Relaxed structures: Rb2MgMnF6

One point defect at a time was put into Rb2MgMnF6: Rb vacancy; Mn interstitial; Rb interstitial. The perfect cell has 30 atoms. Its lattice was held, and the atoms relaxed.

A neutral Rb vacancy in Rb2MgMnF6 (P4/mmm), 30-atom cell, spin-polarized, not the ground state, relaxed in r2SCAN:
29
Lattice="5.8584 0 4.1514 0 5.8584 4.1514 -5.8584 -5.8584 4.1514" pbc="T T T"
Mg 0 0 0
F -2.929 -2.929 2.076
F -0.003 -0.078 2.057
Rb 2.929 0 2.076
F -4.389 -4.459 4.133
F 1.45 -1.461 4.122
Mg 0.004 0.025 4.107
Mn -2.974 -2.931 4.203
F -1.442 -1.454 4.173
F -1.478 1.407 4.169
F 1.473 1.401 4.193
Mn 2.929 2.929 4.151
F 1.519 4.381 4.188
F 2.905 2.926 6.138
Rb -2.946 -0.002 6.228
F 0 0 6.227
Rb 2.946 0.002 6.226
Rb -0.024 2.905 6.199
F -2.905 -2.926 6.316
Rb 0.024 -2.905 6.255
F -1.519 -4.381 8.266
F -1.473 -1.401 8.261
F 1.478 -1.407 8.285
Mg -0.004 -0.025 8.347
F -1.45 1.461 8.332
F 1.442 1.454 8.281
Mn 2.974 2.931 8.251
F 4.389 4.459 8.321
F 0.003 0.078 10.397

A neutral Rb vacancy in Rb2MgMnF6 (P4/mmm), 30-atom cell, spin-polarized, not the ground state, relaxed in PBEsol:
29
Lattice="5.8531 0 4.1441 0 5.8531 4.1441 -5.8531 -5.8531 4.1441" pbc="T T T"
Mg 0 0 0
F -2.927 -2.927 2.072
F 0 -0.081 2.053
Rb 2.927 0 2.072
F -4.377 -4.454 4.116
F 1.46 -1.475 4.123
Mg 0.002 0.025 4.103
Mn 2.927 2.927 4.144
Mn -2.968 -2.93 4.188
F -1.44 -1.452 4.158
F -1.495 1.419 4.171
F 1.469 1.392 4.19
F 1.528 4.367 4.183
Rb 0.017 -2.903 6.247
Rb -2.945 -0.011 6.218
F 0 0 6.216
Rb 2.945 0.011 6.214
Rb -0.017 2.903 6.186
F 2.9 2.923 6.164
F -2.9 -2.923 6.268
F -1.528 -4.367 8.249
F -1.469 -1.392 8.243
Mn 2.968 2.93 8.245
F 1.495 -1.419 8.261
Mg -0.002 -0.025 8.33
F -1.46 1.475 8.309
F 1.44 1.452 8.274
F 4.377 4.454 8.316
F 0 0.081 10.379

A neutral Rb vacancy in Rb2MgMnF6 (P4/mmm), 30-atom cell, spin-polarized, not the ground state, relaxed in r2SCAN+rVV10:
29
Lattice="5.8284 0 4.1305 0 5.8284 4.1305 -5.8284 -5.8284 4.1305" pbc="T T T"
Mg 0 0 0
F -2.914 -2.914 2.065
F -0.002 -0.074 2.053
Rb 2.914 0 2.065
F -4.367 -4.433 4.111
F 1.441 -1.45 4.107
Mg 0.005 0.025 4.09
Mn 2.914 2.914 4.13
Mn -2.959 -2.916 4.181
F -1.433 -1.448 4.152
F -1.469 1.399 4.152
F 1.469 1.401 4.173
F 1.498 4.371 4.167
F 2.891 2.912 6.117
Rb 0.022 -2.894 6.222
Rb -2.934 -0.002 6.196
F 0 0 6.196
Rb 2.934 0.002 6.195
Rb -0.022 2.894 6.17
F -2.891 -2.912 6.274
F -1.498 -4.371 8.224
F -1.469 -1.401 8.219
F 1.469 -1.399 8.239
F 1.433 1.448 8.239
Mn 2.959 2.916 8.211
Mg -0.005 -0.025 8.302
F -1.441 1.45 8.285
F 4.367 4.433 8.281
F 0.002 0.074 10.339

A neutral Mn interstitial in Rb2MgMnF6 (P4/mmm), 30-atom cell, spin-polarized, not the ground state, relaxed in r2SCAN:
31
Lattice="5.8584 0 4.1514 0 5.8584 4.1514 -5.8584 -5.8584 4.1514" pbc="T T T"
F -0.006 -0.03 2.068
F 1.392 1.478 4.056
F -4.448 -4.377 4.195
F -1.383 -1.297 4.247
F 1.441 -1.346 4.151
Mg 0.042 0.052 4.151
Mg 5.787 0.106 4.176
F -1.385 1.48 4.151
F 4.315 1.31 4.319
Mn -2.793 -2.841 4.592
F -2.045 -3.718 6.227
Mn -4.361 -1.403 6.227
F 0.125 0.101 6.235
Rb 5.413 2.672 6.166
F 2.784 2.93 6.198
Rb 0.049 3.037 6.173
Rb 2.86 5.655 6.165
Rb 0.298 -2.766 6.289
F 3.023 -2.69 6.256
Rb 2.916 0.046 6.281
Rb -2.578 0.54 6.288
Mn -2.923 -2.971 7.862
F -1.216 1.638 8.135
F -4.472 -1.289 8.181
F 4.503 4.437 8.211
F -1.386 -1.316 8.259
Mg -0.011 0.166 8.279
Mn 2.929 3.024 8.303
F 1.383 -1.292 8.424
F 1.515 1.45 8.394
F -0.046 0.141 10.378

A neutral Mn interstitial in Rb2MgMnF6 (P4/mmm), 30-atom cell, spin-polarized, not the ground state, relaxed in PBEsol:
31
Lattice="5.8531 0 4.1441 0 5.8531 4.1441 -5.8531 -5.8531 4.1441" pbc="T T T"
F -0.004 -0.038 2.06
F 1.391 1.497 4.034
F 1.438 -1.344 4.144
Mg 0.041 0.054 4.144
F -1.383 1.478 4.144
F -4.444 -4.362 4.193
F -1.403 -1.296 4.254
F 4.295 1.312 4.327
Mn -2.788 -2.844 4.614
F -2.023 -3.735 6.216
F 3.019 -2.684 6.217
Mn -4.352 -1.407 6.216
F 0.132 0.099 6.228
Rb 5.402 2.665 6.156
F 2.779 2.928 6.215
Rb 0.049 3.035 6.157
Rb 2.85 5.637 6.154
Rb 0.31 -2.756 6.279
Rb 2.913 0.045 6.276
Rb -2.571 0.546 6.276
Mn -2.915 -2.97 7.819
F -4.456 -1.287 8.143
F -1.217 1.653 8.106
F -1.396 -1.315 8.24
F 4.503 4.428 8.187
Mg -0.076 -5.741 8.306
Mg -0.017 0.17 8.27
Mn 2.925 3.023 8.288
F 1.382 -1.302 8.433
F 1.52 1.444 8.389
F -0.048 0.142 10.36

A neutral Mn interstitial in Rb2MgMnF6 (P4/mmm), 30-atom cell, spin-polarized, not the ground state, relaxed in r2SCAN+rVV10:
31
Lattice="5.8284 0 4.1305 0 5.8284 4.1305 -5.8284 -5.8284 4.1305" pbc="T T T"
F -2.818 -2.675 2.108
F -0.006 -0.029 2.059
F 1.383 1.473 4.038
F 1.435 -1.341 4.13
Mg 0.041 0.053 4.13
F -1.381 1.475 4.13
F -4.422 -4.354 4.17
F -1.379 -1.289 4.223
F 4.287 1.3 4.298
Mn -2.785 -2.829 4.562
Rb 5.389 2.662 6.133
Rb 0.048 3.021 6.141
Rb 2.844 5.627 6.139
F -2.032 -3.703 6.196
Mn -4.339 -1.395 6.196
F 0.123 0.1 6.202
F 2.769 2.912 6.153
Rb 0.295 -2.75 6.253
Rb 2.901 0.046 6.25
Rb -2.568 0.533 6.258
Mn -2.906 -2.95 7.83
F -1.206 1.635 8.093
F -4.447 -1.285 8.152
F -1.381 -1.312 8.221
Mg -0.011 0.163 8.237
F 4.481 4.412 8.169
Mg -0.069 -5.723 8.285
Mn 2.916 3.007 8.261
F 1.379 -1.287 8.37
F 1.511 1.441 8.353
F -0.052 0.146 10.326

A neutral Rb interstitial in Rb2MgMnF6 (P4/mmm), 30-atom cell, spin-polarized, not the ground state, relaxed in r2SCAN:
31
Lattice="5.8584 0 4.1514 0 5.8584 4.1514 -5.8584 -5.8584 4.1514" pbc="T T T"
F 0.168 0.001 2.108
Rb 2.888 0.091 2.792
F -1.329 -1.423 3.973
F -1.398 1.435 3.996
Mn -2.9 -2.974 4.124
F 1.057 4.275 4.125
F -4.779 -4.255 4.16
Mg 0 0 4.151
Mg 5.759 0.013 4.221
Mn 2.9 2.974 4.179
F 1.398 -1.435 4.307
F 1.329 1.423 4.33
F 4.383 1.393 4.37
Rb -2.888 -0.091 5.51
F -2.929 -2.929 6.227
Rb 0.016 -2.938 6.22
F -0.168 -0.001 6.194
Rb 2.929 0 6.227
F -2.916 2.657 6.201
Rb 0 2.929 6.227
Rb 5.843 2.938 6.234
F 2.916 3.202 6.253
F 1.476 -1.393 8.084
F 1.507 1.393 8.123
Mg 0.1 -0.013 8.233
F -1.08 -1.603 8.294
Rb -2.929 0 8.303
F -1.057 1.584 8.329
Mn 2.929 2.929 8.303
F 4.351 4.466 8.483
F 0 0 10.378

A neutral Rb interstitial in Rb2MgMnF6 (P4/mmm), 30-atom cell, spin-polarized, not the ground state, relaxed in PBEsol:
31
Lattice="5.8531 0 4.1441 0 5.8531 4.1441 -5.8531 -5.8531 4.1441" pbc="T T T"
F 0.188 -0.002 2.1
Rb 2.88 0.061 2.798
F -1.347 -1.419 3.953
F -1.387 1.433 3.974
Mn -2.9 -2.947 4.117
Mg 0 0 4.144
F 1.086 4.26 4.101
F -4.753 -4.245 4.164
Mg 5.761 0.009 4.208
Mn 2.9 2.947 4.172
F 1.387 -1.433 4.314
F 1.347 1.419 4.335
F 4.374 1.388 4.358
Rb -2.88 -0.061 5.49
F -2.927 -2.927 6.216
Rb 0.024 -2.933 6.209
F -0.188 0.002 6.188
Rb 2.927 0 6.216
F -2.915 2.652 6.202
Rb 0 2.927 6.216
Rb 5.829 2.933 6.223
F 2.915 3.201 6.23
F 1.479 -1.388 8.074
F 1.494 1.393 8.101
Mg 0.092 -0.009 8.224
F -1.1 -1.609 8.269
Rb -2.927 0 8.288
F -1.086 1.593 8.332
Mn 2.927 2.927 8.288
F 4.359 4.46 8.476
F 0 0 10.36

A neutral Rb interstitial in Rb2MgMnF6 (P4/mmm), 30-atom cell, spin-polarized, not the ground state, relaxed in r2SCAN+rVV10:
31
Lattice="5.8284 0 4.1305 0 5.8284 4.1305 -5.8284 -5.8284 4.1305" pbc="T T T"
F 0.173 0.002 2.097
Rb 2.877 0.101 2.779
F -1.321 -1.421 3.946
F -1.39 1.427 3.971
F -4.753 -4.224 4.138
Mn -2.885 -2.964 4.102
Mg 0 0 4.13
F 1.052 4.247 4.104
Mg 5.732 0.015 4.2
Mn 2.885 2.964 4.159
F 1.39 -1.427 4.29
F 1.321 1.421 4.315
F 4.364 1.393 4.357
Rb -2.877 -0.101 5.482
F -2.914 -2.914 6.196
Rb 0.013 -2.923 6.186
F -0.173 -0.002 6.164
Rb 2.914 0 6.196
F -2.902 2.625 6.169
Rb 0 2.914 6.196
Rb 5.815 2.923 6.206
F 2.902 3.203 6.223
F 1.464 -1.393 8.035
F 1.496 1.385 8.077
Mg 0.096 -0.015 8.191
F -1.075 -1.604 8.253
Rb -2.914 0 8.261
F -1.052 1.581 8.287
Mn 2.914 2.914 8.261
F 4.332 4.444 8.445
F 0 0 10.326
